Relaxed structures from a DFT study of P at the Σ11 (332)[1-10] symmetric tilt grain boundary in bcc Mo

They can include metastable forms and reference structures, such as a clean host or a free molecule. Learned potentials proposed many of the starting structures, and made any amorphous part.

A periodic cell (Mo152P), relaxed in r2SCAN with the first 24 atoms held:
153
Lattice="8.9117 5.225 0 -8.9117 5.225 0 0 0 25.9668" pbc="T T T"
Mo 0 1.098 0.653
Mo -4.456 6.323 0.653
Mo 0 6.323 0.653
Mo 4.456 6.323 0.653
Mo -6.684 4.911 0.96
Mo -2.228 4.911 0.96
Mo 2.228 4.911 0.96
Mo 6.684 4.911 0.96
Mo -4.456 3.46 1.868
Mo 0 3.46 1.868
Mo 4.456 3.46 1.868
Mo 0 8.685 1.868
Mo 0 0.848 24.099
Mo -4.456 6.073 24.099
Mo 0 6.073 24.099
Mo 4.456 6.073 24.099
Mo -2.228 2.299 25.007
Mo 2.228 2.299 25.007
Mo -2.228 7.524 25.007
Mo 2.228 7.524 25.007
Mo -4.456 3.711 25.314
Mo 0 3.711 25.314
Mo 4.456 3.711 25.314
Mo 0 8.936 25.314
Mo -2.229 2.015 2.44
Mo 2.228 2.019 2.438
Mo -2.228 7.24 2.44
Mo 2.227 7.24 2.437
Mo -0.004 0.572 3.138
Mo -4.451 5.797 3.138
Mo -0.001 5.798 3.143
Mo 4.457 5.798 3.144
Mo -6.683 4.38 3.764
Mo -2.224 4.38 3.77
Mo 2.229 4.385 3.769
Mo 6.682 4.381 3.771
Mo -4.456 2.946 4.477
Mo -0.004 2.951 4.474
Mo 4.458 2.951 4.475
Mo -0.002 8.171 4.478
Mo -2.228 1.517 5.128
Mo 2.23 1.523 5.105
Mo -2.223 6.741 5.128
Mo 2.23 6.744 5.123
Mo -0.011 0.081 5.787
Mo -4.44 5.304 5.788
Mo 0 5.31 5.801
Mo 4.458 5.31 5.802
Mo -2.227 3.877 6.471
Mo 2.229 3.903 6.463
Mo -2.226 9.102 6.471
Mo 2.23 9.097 6.46
Mo -0.01 2.461 7.126
Mo -4.439 7.685 7.127
Mo -0.002 7.665 7.134
Mo 4.465 7.664 7.135
Mo -6.683 6.277 7.698
Mo -2.217 6.226 7.835
Mo 2.229 6.232 7.825
Mo 6.678 6.228 7.835
Mo -4.441 4.817 8.433
Mo -0.009 10.042 8.434
Mo -0.006 4.816 8.477
Mo 4.469 4.816 8.478
Mo 2.233 8.589 9.103
Mo -2.253 3.365 9.194
Mo 2.233 3.411 9.166
Mo -2.193 8.592 9.194
Mo -0.052 1.964 9.777
Mo -4.397 7.189 9.777
Mo 0.014 7.16 9.788
Mo 4.446 7.161 9.789
Mo -6.68 5.891 10.173
Mo -2.25 5.671 10.608
Mo 2.231 5.695 10.619
Mo 6.714 5.67 10.611
Mo -4.483 4.216 10.995
Mo -0.003 4.242 11.012
Mo 4.466 4.242 11.012
Mo 0.037 9.44 10.996
P -6.678 4.936 12.216
Mo 0.121 1.431 12.307
Mo -0.051 6.639 12.3
Mo 4.516 6.638 12.3
Mo -4.569 6.657 12.308
Mo -2.16 2.781 12.525
Mo -2.282 8.009 12.527
Mo 2.234 2.921 12.632
Mo 2.234 7.824 12.704
Mo -4.46 4.208 13.584
Mo -0.004 4.224 13.57
Mo 4.475 4.223 13.57
Mo 0.017 9.434 13.585
Mo 2.235 5.61 14.112
Mo -2.258 5.654 14.076
Mo 6.728 5.657 14.078
Mo -6.678 5.725 14.376
Mo -0.011 1.884 14.841
Mo -4.432 7.107 14.84
Mo -0.009 7.082 14.831
Mo 4.476 7.082 14.83
Mo -2.232 3.273 15.449
Mo -2.212 8.497 15.449
Mo 2.235 3.287 15.501
Mo 2.235 8.46 15.515
Mo -4.444 4.699 16.188
Mo -0.009 4.706 16.16
Mo 4.476 4.706 16.16
Mo -0.001 9.924 16.188
Mo -2.229 6.114 16.805
Mo 2.233 6.106 16.819
Mo 6.694 6.115 16.805
Mo -6.679 6.131 16.908
Mo -0.004 2.322 17.51
Mo -4.442 7.547 17.508
Mo 0 7.537 17.496
Mo 4.467 7.537 17.495
Mo -2.224 3.731 18.16
Mo 2.231 3.747 18.168
Mo -2.224 8.956 18.159
Mo 2.232 8.952 18.178
Mo -4.441 5.153 18.842
Mo 0 5.158 18.832
Mo 4.463 5.158 18.831
Mo -0.007 10.377 18.841
Mo -2.226 1.352 19.506
Mo 2.23 1.356 19.521
Mo -2.224 6.577 19.505
Mo 2.229 6.581 19.51
Mo -4.452 2.768 20.171
Mo -0.001 2.773 20.171
Mo 4.46 2.772 20.171
Mo -0.001 7.993 20.171
Mo 6.683 4.194 20.849
Mo -6.682 4.196 20.852
Mo -2.224 4.194 20.85
Mo 2.23 4.199 20.852
Mo -0.002 0.384 21.498
Mo -4.454 5.609 21.498
Mo -0.001 5.609 21.493
Mo 4.456 5.609 21.492
Mo -2.227 1.813 22.197
Mo 2.229 1.815 22.2
Mo -2.228 7.038 22.197
Mo 2.229 7.038 22.199
Mo -4.455 3.214 22.829
Mo -0.001 3.215 22.831
Mo 4.457 3.215 22.831
Mo -0.001 8.439 22.829
Mo -6.685 4.655 23.53
Mo -2.228 4.655 23.526
Mo 2.227 4.657 23.526
Mo 6.683 4.656 23.527

A periodic cell (Mo151P), relaxed in r2SCAN with the first 24 atoms held:
152
Lattice="8.9117 5.225 0 -8.9117 5.225 0 0 0 25.9668" pbc="T T T"
Mo 0 1.098 0.653
Mo -4.456 6.323 0.653
Mo 0 6.323 0.653
Mo 4.456 6.323 0.653
Mo -6.684 4.911 0.96
Mo -2.228 4.911 0.96
Mo 2.228 4.911 0.96
Mo 6.684 4.911 0.96
Mo -4.456 3.46 1.868
Mo 0 3.46 1.868
Mo 4.456 3.46 1.868
Mo 0 8.685 1.868
Mo 0 0.848 24.099
Mo -4.456 6.073 24.099
Mo 0 6.073 24.099
Mo 4.456 6.073 24.099
Mo -2.228 2.299 25.007
Mo 2.228 2.299 25.007
Mo -2.228 7.524 25.007
Mo 2.228 7.524 25.007
Mo -4.456 3.711 25.314
Mo 0 3.711 25.314
Mo 4.456 3.711 25.314
Mo 0 8.936 25.314
Mo -2.228 2.023 2.458
Mo 2.227 2.023 2.455
Mo -2.228 7.248 2.456
Mo 2.227 7.248 2.459
Mo 0.002 0.58 3.155
Mo -4.456 5.803 3.155
Mo -0.001 5.804 3.156
Mo 4.456 5.803 3.153
Mo -6.684 4.391 3.791
Mo -2.227 4.391 3.793
Mo 2.227 4.391 3.793
Mo 6.685 4.392 3.794
Mo -4.456 2.957 4.5
Mo 0.002 2.958 4.5
Mo 4.455 2.958 4.494
Mo -0.002 8.184 4.499
Mo -2.225 1.53 5.151
Mo 2.234 1.533 5.157
Mo -2.229 6.758 5.157
Mo 2.229 6.755 5.152
Mo 0.006 0.102 5.832
Mo -4.456 5.326 5.828
Mo -0.003 5.328 5.834
Mo 4.456 5.318 5.832
Mo -2.226 3.897 6.502
Mo 2.229 3.893 6.505
Mo -2.226 9.118 6.506
Mo 2.228 9.122 6.501
Mo 0.007 2.471 7.175
Mo -4.452 7.694 7.189
Mo -0.003 7.695 7.174
Mo 4.459 7.688 7.17
Mo -6.673 6.261 7.869
Mo -2.237 6.262 7.869
Mo 2.225 6.256 7.858
Mo 6.69 6.256 7.855
Mo -4.454 4.844 8.484
Mo -0.007 4.838 8.509
Mo 4.458 4.825 8.505
Mo 0.013 10.062 8.51
Mo -2.225 3.392 9.207
Mo 2.24 3.401 9.233
Mo -2.234 8.625 9.232
Mo 2.23 8.617 9.206
Mo 0.008 1.982 9.84
Mo -0.004 7.207 9.84
Mo 4.461 7.194 9.821
Mo -4.454 7.213 9.9
Mo -6.655 5.78 10.595
Mo -2.25 5.777 10.594
Mo 2.228 5.762 10.557
Mo 6.689 5.762 10.554
Mo -4.457 4.31 11.062
Mo 0.016 4.33 11.093
Mo 4.46 4.387 11.1
Mo -0.007 9.554 11.092
Mo -2.196 2.907 12.04
Mo 2.2 8.13 12.037
Mo 2.295 2.769 12.232
Mo -2.291 8.001 12.227
Mo 0 1.486 12.327
P -4.448 6.455 12.311
Mo -0.001 6.711 12.327
Mo 4.458 6.776 12.328
Mo -4.457 4.185 13.611
Mo 0.02 4.167 13.62
Mo 4.454 4.222 13.591
Mo -0.018 9.393 13.619
Mo -6.689 5.588 13.954
Mo -2.219 5.586 13.957
Mo 2.23 5.609 13.991
Mo 6.681 5.608 13.989
Mo -4.454 7.046 14.699
Mo -0.007 1.812 14.829
Mo 0.007 7.037 14.828
Mo 4.457 7.035 14.839
Mo -2.231 3.23 15.419
Mo 2.242 3.225 15.406
Mo -2.242 8.452 15.403
Mo 2.233 8.456 15.421
Mo -4.456 4.686 16.121
Mo -0.005 4.675 16.121
Mo 4.456 4.661 16.112
Mo 0.007 9.9 16.119
Mo -6.668 6.087 16.738
Mo -2.244 6.086 16.737
Mo 2.228 6.077 16.761
Mo 6.683 6.077 16.763
Mo -4.455 7.517 17.443
Mo 0.004 2.288 17.46
Mo -0.004 7.513 17.46
Mo 4.458 7.507 17.462
Mo -2.229 3.708 18.113
Mo 2.23 3.704 18.113
Mo -2.229 8.929 18.111
Mo 2.228 8.933 18.114
Mo -4.455 5.133 18.788
Mo -0.004 5.133 18.79
Mo 4.456 5.125 18.792
Mo 0.007 10.357 18.792
Mo -2.227 1.33 19.465
Mo 2.231 1.331 19.46
Mo -2.231 6.555 19.461
Mo 2.227 6.554 19.465
Mo -4.455 2.753 20.138
Mo -0.001 2.753 20.138
Mo 4.455 2.751 20.137
Mo -0.001 7.978 20.137
Mo -6.683 4.179 20.817
Mo -2.228 4.18 20.816
Mo 2.227 4.178 20.816
Mo 6.685 4.177 20.815
Mo -0.001 0.373 21.466
Mo -4.458 5.599 21.465
Mo -0.002 5.598 21.466
Mo 4.455 5.598 21.468
Mo -2.227 1.801 22.175
Mo 2.228 1.801 22.174
Mo -2.227 7.027 22.174
Mo 2.228 7.026 22.175
Mo -4.456 3.207 22.813
Mo -0.001 3.207 22.814
Mo 4.455 3.207 22.813
Mo -0.001 8.432 22.814
Mo -6.685 4.652 23.507
Mo -2.228 4.653 23.507
Mo 2.227 4.651 23.509
Mo 6.682 4.651 23.51

A periodic cell (Mo151P), relaxed in r2SCAN with the first 24 atoms held:
152
Lattice="8.9117 5.225 0 -8.9117 5.225 0 0 0 25.9668" pbc="T T T"
Mo 0 1.098 0.653
Mo -4.456 6.323 0.653
Mo 0 6.323 0.653
Mo 4.456 6.323 0.653
Mo -6.684 4.911 0.96
Mo -2.228 4.911 0.96
Mo 2.228 4.911 0.96
Mo 6.684 4.911 0.96
Mo -4.456 3.46 1.868
Mo 0 3.46 1.868
Mo 4.456 3.46 1.868
Mo 0 8.685 1.868
Mo 0 0.848 24.099
Mo -4.456 6.073 24.099
Mo 0 6.073 24.099
Mo 4.456 6.073 24.099
Mo -2.228 2.299 25.007
Mo 2.228 2.299 25.007
Mo -2.228 7.524 25.007
Mo 2.228 7.524 25.007
Mo -4.456 3.711 25.314
Mo 0 3.711 25.314
Mo 4.456 3.711 25.314
Mo 0 8.936 25.314
Mo -2.228 2.014 2.457
Mo 2.227 2.013 2.453
Mo -2.229 7.239 2.455
Mo 2.226 7.237 2.455
Mo 0.001 0.568 3.156
Mo -4.456 5.794 3.157
Mo -0.001 5.793 3.156
Mo 4.456 5.794 3.151
Mo -6.684 4.376 3.791
Mo -2.226 4.376 3.792
Mo 2.23 4.378 3.797
Mo 6.682 4.377 3.796
Mo -4.458 2.938 4.498
Mo 0.003 2.941 4.502
Mo 4.454 2.94 4.498
Mo -0.004 8.166 4.503
Mo -2.222 1.506 5.155
Mo 2.229 1.509 5.154
Mo -2.226 6.735 5.156
Mo 2.225 6.731 5.155
Mo -0.003 0.076 5.83
Mo -4.455 5.296 5.827
Mo 0.002 5.301 5.833
Mo 4.456 5.298 5.829
Mo -2.224 3.871 6.5
Mo 2.232 3.867 6.51
Mo -2.233 9.092 6.51
Mo 2.224 9.097 6.503
Mo 0.017 2.439 7.182
Mo -4.455 7.662 7.163
Mo -0.014 7.666 7.182
Mo 4.457 7.652 7.159
Mo -6.691 6.221 7.862
Mo -2.224 6.22 7.863
Mo 2.224 6.226 7.866
Mo 6.686 6.225 7.866
Mo -4.455 4.792 8.483
Mo 0.002 4.799 8.501
Mo 4.456 4.812 8.485
Mo -0.003 10.025 8.502
Mo -2.221 3.359 9.201
Mo 2.221 8.585 9.201
Mo 2.264 3.376 9.259
Mo -2.262 8.598 9.257
Mo -0.006 1.935 9.821
Mo -4.458 7.159 9.799
Mo 0.004 7.16 9.822
Mo 4.455 7.198 9.797
Mo -6.694 5.685 10.591
Mo -2.217 5.685 10.592
Mo 2.254 5.659 10.637
Mo 6.656 5.66 10.638
P 4.455 4.224 10.941
Mo -0.009 4.245 11.039
Mo -4.456 4.258 11.009
Mo 0.008 9.47 11.039
Mo 4.455 6.633 12.236
Mo 0 1.445 12.306
Mo -4.457 6.677 12.283
Mo 0.003 6.669 12.307
Mo -2.234 2.82 12.506
Mo 2.206 2.837 12.484
Mo 2.244 8.044 12.513
Mo -2.195 8.059 12.476
Mo 4.462 4.232 13.409
Mo -4.449 4.235 13.536
Mo -0.005 4.228 13.567
Mo 0.016 9.455 13.566
Mo 2.228 5.658 14.041
Mo 6.694 5.657 14.036
Mo -6.675 5.67 14.06
Mo -2.226 5.669 14.059
Mo 0.013 1.883 14.799
Mo -4.451 7.124 14.773
Mo -0.005 7.108 14.799
Mo 4.46 7.089 14.754
Mo -2.232 3.274 15.419
Mo 2.253 3.29 15.41
Mo -2.244 8.515 15.411
Mo 2.241 8.5 15.417
Mo -4.452 4.71 16.114
Mo 0.004 4.716 16.127
Mo 4.46 4.725 16.102
Mo 0.003 9.942 16.126
Mo -6.676 6.125 16.764
Mo -2.231 6.125 16.764
Mo 2.235 6.124 16.761
Mo 6.682 6.125 16.76
Mo -4.452 7.551 17.448
Mo 0.005 2.328 17.457
Mo 4.458 7.549 17.452
Mo 0.003 7.553 17.456
Mo -2.227 3.742 18.117
Mo 2.233 3.745 18.114
Mo -2.229 8.969 18.115
Mo 2.233 8.967 18.117
Mo -4.453 5.165 18.796
Mo 0.002 5.165 18.797
Mo 4.457 5.162 18.786
Mo 0.001 10.39 18.797
Mo -2.228 1.36 19.469
Mo 2.23 1.362 19.469
Mo -2.228 6.587 19.468
Mo 2.229 6.586 19.47
Mo -4.456 2.776 20.136
Mo 0.001 2.778 20.137
Mo 4.456 2.778 20.135
Mo 0 8.003 20.136
Mo -6.683 4.201 20.82
Mo -2.228 4.201 20.819
Mo 2.23 4.202 20.818
Mo 6.683 4.203 20.818
Mo -0.001 0.389 21.47
Mo -4.457 5.615 21.469
Mo -0.001 5.615 21.47
Mo 4.455 5.616 21.472
Mo -2.228 1.817 22.175
Mo 2.228 1.817 22.174
Mo -2.227 7.042 22.174
Mo 2.228 7.043 22.175
Mo -4.456 3.217 22.815
Mo -0.001 3.217 22.814
Mo 4.455 3.217 22.814
Mo 0 8.443 22.814
Mo -6.685 4.66 23.509
Mo -2.229 4.659 23.509
Mo 2.227 4.659 23.51
Mo 6.683 4.658 23.509

A periodic cell (Mo152P), relaxed in r2SCAN with the first 24 atoms held:
153
Lattice="8.9117 5.225 0 -8.9117 5.225 0 0 0 25.9668" pbc="T T T"
Mo 0 1.098 0.653
Mo -4.456 6.323 0.653
Mo 0 6.323 0.653
Mo 4.456 6.323 0.653
Mo -6.684 4.911 0.96
Mo -2.228 4.911 0.96
Mo 2.228 4.911 0.96
Mo 6.684 4.911 0.96
Mo -4.456 3.46 1.868
Mo 0 3.46 1.868
Mo 4.456 3.46 1.868
Mo 0 8.685 1.868
Mo 0 0.848 24.099
Mo -4.456 6.073 24.099
Mo 0 6.073 24.099
Mo 4.456 6.073 24.099
Mo -2.228 2.299 25.007
Mo 2.228 2.299 25.007
Mo -2.228 7.524 25.007
Mo 2.228 7.524 25.007
Mo -4.456 3.711 25.314
Mo 0 3.711 25.314
Mo 4.456 3.711 25.314
Mo 0 8.936 25.314
Mo -2.23 2.002 2.432
Mo 2.228 2.001 2.43
Mo -2.228 7.227 2.43
Mo 2.227 7.235 2.436
Mo 0.001 0.557 3.146
Mo -4.456 5.781 3.146
Mo -0.001 5.787 3.143
Mo 4.457 5.787 3.143
Mo -6.683 4.364 3.776
Mo -2.228 4.36 3.775
Mo 2.228 4.362 3.752
Mo 6.687 4.359 3.775
Mo -4.453 2.923 4.476
Mo -0.013 2.916 4.465
Mo 4.468 2.917 4.465
Mo -0.006 8.148 4.475
Mo -2.23 1.482 5.13
Mo 2.23 1.478 5.126
Mo -2.223 6.705 5.13
Mo 2.23 6.735 5.125
Mo -0.003 0.041 5.805
Mo -4.45 5.265 5.805
Mo -0.006 5.283 5.787
Mo 4.463 5.281 5.788
Mo 2.227 3.873 6.372
Mo -2.231 3.831 6.486
Mo -2.223 9.055 6.486
Mo 2.227 9.06 6.473
Mo -0.012 2.397 7.104
Mo -4.438 7.622 7.104
Mo -0.008 7.626 7.151
Mo 4.469 7.626 7.152
Mo -6.683 6.17 7.788
Mo -2.227 6.165 7.84
Mo 2.231 6.219 7.8
Mo 6.685 6.164 7.84
Mo -4.468 4.739 8.475
Mo -0.013 4.769 8.452
Mo 4.474 4.769 8.452
Mo 0.013 9.964 8.476
Mo 2.231 3.409 8.88
Mo -2.187 3.284 9.21
Mo -2.261 8.508 9.211
Mo 2.23 8.526 9.234
Mo -0.01 1.803 9.706
Mo -4.443 7.026 9.704
Mo -0.006 7.058 9.772
Mo 4.467 7.059 9.772
Mo 2.231 5.724 10.6
Mo -2.167 5.57 10.665
Mo 6.628 5.571 10.665
P 2.23 2.355 10.895
Mo -4.36 4.11 10.999
Mo 0.134 4.154 10.986
Mo 4.326 4.15 10.985
Mo -0.09 9.336 11.001
Mo -6.68 5.226 11.393
Mo 0.05 1.519 12.286
Mo -4.498 6.744 12.284
Mo -0.014 6.693 12.313
Mo 4.473 6.693 12.311
Mo -2.192 2.86 12.622
Mo -2.253 8.088 12.628
Mo 2.232 8.062 12.65
Mo 2.23 2.989 13.094
Mo -4.46 4.317 13.537
Mo 0.013 9.542 13.538
Mo -0.038 4.329 13.569
Mo 4.503 4.328 13.569
Mo -2.259 5.729 14.099
Mo 6.721 5.732 14.098
Mo 2.231 5.755 14.128
Mo -6.679 5.705 14.195
Mo -0.003 7.166 14.822
Mo 4.468 7.167 14.819
Mo -0.019 1.927 14.864
Mo -4.43 7.153 14.864
Mo -2.231 3.331 15.469
Mo 2.232 8.545 15.476
Mo -2.217 8.554 15.47
Mo 2.232 3.353 15.594
Mo -4.45 4.757 16.167
Mo -0.011 4.766 16.178
Mo 4.475 4.768 16.176
Mo 0.002 9.983 16.168
Mo -6.681 6.159 16.846
Mo -2.222 6.168 16.82
Mo 2.231 6.183 16.826
Mo 6.683 6.167 16.82
Mo -0.011 2.36 17.517
Mo -4.439 7.585 17.516
Mo 0.003 7.589 17.5
Mo 4.459 7.59 17.498
Mo -2.229 3.775 18.164
Mo 2.23 3.78 18.183
Mo -2.224 9 18.162
Mo 2.23 9.001 18.171
Mo -4.45 5.193 18.836
Mo -0.002 5.199 18.838
Mo 4.46 5.198 18.838
Mo -0.004 10.418 18.835
Mo -2.231 1.388 19.51
Mo 2.229 1.387 19.516
Mo -2.225 6.612 19.511
Mo 2.228 6.618 19.513
Mo -4.456 2.799 20.17
Mo -0.003 2.799 20.177
Mo 4.46 2.799 20.177
Mo -0.001 8.024 20.17
Mo -2.228 4.221 20.85
Mo 6.684 4.221 20.85
Mo -6.684 4.222 20.851
Mo 2.228 4.224 20.854
Mo -0.002 0.405 21.496
Mo -4.457 5.63 21.497
Mo -0.002 5.633 21.495
Mo 4.455 5.632 21.495
Mo -2.229 1.831 22.199
Mo 2.227 1.831 22.201
Mo -2.228 7.056 22.2
Mo 2.227 7.056 22.199
Mo -4.456 3.228 22.831
Mo -0.001 3.227 22.831
Mo 4.455 3.228 22.832
Mo -0.002 8.453 22.832
Mo -6.684 4.663 23.527
Mo -2.229 4.665 23.526
Mo 2.227 4.666 23.527
Mo 6.684 4.666 23.526

A periodic cell (Mo151P), relaxed in r2SCAN with the first 24 atoms held:
152
Lattice="8.9117 5.225 0 -8.9117 5.225 0 0 0 25.9668" pbc="T T T"
Mo 0 1.098 0.653
Mo -4.456 6.323 0.653
Mo 0 6.323 0.653
Mo 4.456 6.323 0.653
Mo -6.684 4.911 0.96
Mo -2.228 4.911 0.96
Mo 2.228 4.911 0.96
Mo 6.684 4.911 0.96
Mo -4.456 3.46 1.868
Mo 0 3.46 1.868
Mo 4.456 3.46 1.868
Mo 0 8.685 1.868
Mo 0 0.848 24.099
Mo -4.456 6.073 24.099
Mo 0 6.073 24.099
Mo 4.456 6.073 24.099
Mo -2.228 2.299 25.007
Mo 2.228 2.299 25.007
Mo -2.228 7.524 25.007
Mo 2.228 7.524 25.007
Mo -4.456 3.711 25.314
Mo 0 3.711 25.314
Mo 4.456 3.711 25.314
Mo 0 8.936 25.314
Mo -2.228 2.007 2.452
Mo 2.227 2.008 2.463
Mo -2.229 7.232 2.461
Mo 2.226 7.231 2.453
Mo 0.001 0.56 3.161
Mo -4.456 5.785 3.156
Mo -0.002 5.785 3.161
Mo 4.456 5.785 3.159
Mo -6.684 4.363 3.795
Mo -2.227 4.362 3.795
Mo 2.223 4.364 3.796
Mo 6.69 4.363 3.796
Mo -4.457 2.922 4.498
Mo -0.002 2.927 4.501
Mo 4.454 2.927 4.49
Mo -0.001 8.152 4.5
Mo -2.221 1.494 5.156
Mo 2.231 1.493 5.156
Mo -2.23 6.718 5.157
Mo 2.225 6.719 5.157
Mo 0.016 0.059 5.846
Mo -4.455 5.279 5.824
Mo -0.017 5.285 5.846
Mo 4.456 5.272 5.818
Mo -2.223 3.842 6.507
Mo 2.221 3.846 6.5
Mo -2.223 9.071 6.501
Mo 2.22 9.068 6.508
Mo 0.007 2.406 7.179
Mo -4.455 7.642 7.151
Mo -0.005 7.632 7.178
Mo 4.458 7.624 7.155
Mo -6.66 6.201 7.91
Mo -2.253 6.199 7.909
Mo 2.219 6.194 7.862
Mo 6.691 6.195 7.862
Mo -4.455 4.747 8.475
Mo 0.013 4.765 8.507
Mo 4.458 4.81 8.456
Mo -0.013 9.991 8.507
Mo -2.218 3.305 9.201
Mo 2.245 3.316 9.234
Mo -2.247 8.54 9.236
Mo 2.22 8.529 9.2
P -4.466 7.038 9.588
Mo -0.012 1.883 9.819
Mo 0.008 7.109 9.819
Mo 4.454 7.092 9.783
Mo -6.674 5.634 10.635
Mo -2.237 5.632 10.629
Mo 2.265 5.61 10.671
Mo 6.649 5.61 10.672
Mo 4.453 4.053 10.881
Mo -4.456 4.166 10.992
Mo 0.006 4.206 11.024
Mo -0.007 9.43 11.022
Mo -4.45 6.758 12.058
Mo -0.003 1.459 12.308
Mo 0.01 6.684 12.307
Mo 4.457 6.717 12.272
Mo -2.217 2.87 12.532
Mo 2.226 8.098 12.538
Mo 2.187 2.869 12.611
Mo -2.178 8.093 12.604
Mo 4.461 4.303 13.424
Mo -4.451 4.333 13.502
Mo -0.005 4.275 13.555
Mo 0.017 9.502 13.553
Mo -6.655 5.725 14.056
Mo -2.245 5.722 14.057
Mo 2.236 5.712 14.072
Mo 6.685 5.711 14.072
Mo -4.45 7.16 14.719
Mo 0.001 1.916 14.802
Mo 0.007 7.142 14.8
Mo 4.462 7.152 14.766
Mo -2.235 3.323 15.417
Mo 2.251 3.324 15.412
Mo -2.24 8.55 15.41
Mo 2.243 8.549 15.419
Mo 0.002 4.747 16.128
Mo 4.46 4.744 16.1
Mo -4.451 4.756 16.106
Mo 0.008 9.972 16.128
Mo -6.671 6.164 16.758
Mo -2.234 6.163 16.758
Mo 2.239 6.158 16.768
Mo 6.68 6.157 16.769
Mo -4.452 7.582 17.441
Mo 0.004 2.357 17.458
Mo 0.003 7.582 17.458
Mo 4.46 7.58 17.451
Mo -2.228 3.771 18.118
Mo 2.233 3.77 18.117
Mo -2.228 8.995 18.116
Mo 2.234 8.996 18.118
Mo -4.454 5.19 18.791
Mo 0.001 5.191 18.795
Mo 4.458 5.188 18.79
Mo 0.003 10.416 18.796
Mo -2.228 1.384 19.471
Mo 2.231 1.384 19.469
Mo -2.229 6.609 19.47
Mo 2.23 6.609 19.471
Mo -4.455 2.796 20.135
Mo 0 2.797 20.137
Mo 4.457 2.797 20.136
Mo 0.001 8.022 20.136
Mo -6.683 4.219 20.819
Mo -2.228 4.219 20.819
Mo 2.229 4.219 20.818
Mo 6.684 4.218 20.818
Mo -0.001 0.404 21.47
Mo -4.456 5.628 21.47
Mo -0.001 5.629 21.471
Mo 4.454 5.628 21.471
Mo -2.228 1.828 22.174
Mo 2.228 1.829 22.174
Mo -2.228 7.054 22.174
Mo 2.228 7.054 22.174
Mo -4.456 3.226 22.814
Mo 0 3.225 22.815
Mo 4.455 3.225 22.813
Mo -0.001 8.451 22.815
Mo -6.684 4.666 23.508
Mo -2.229 4.665 23.508
Mo 2.227 4.665 23.51
Mo 6.683 4.665 23.51
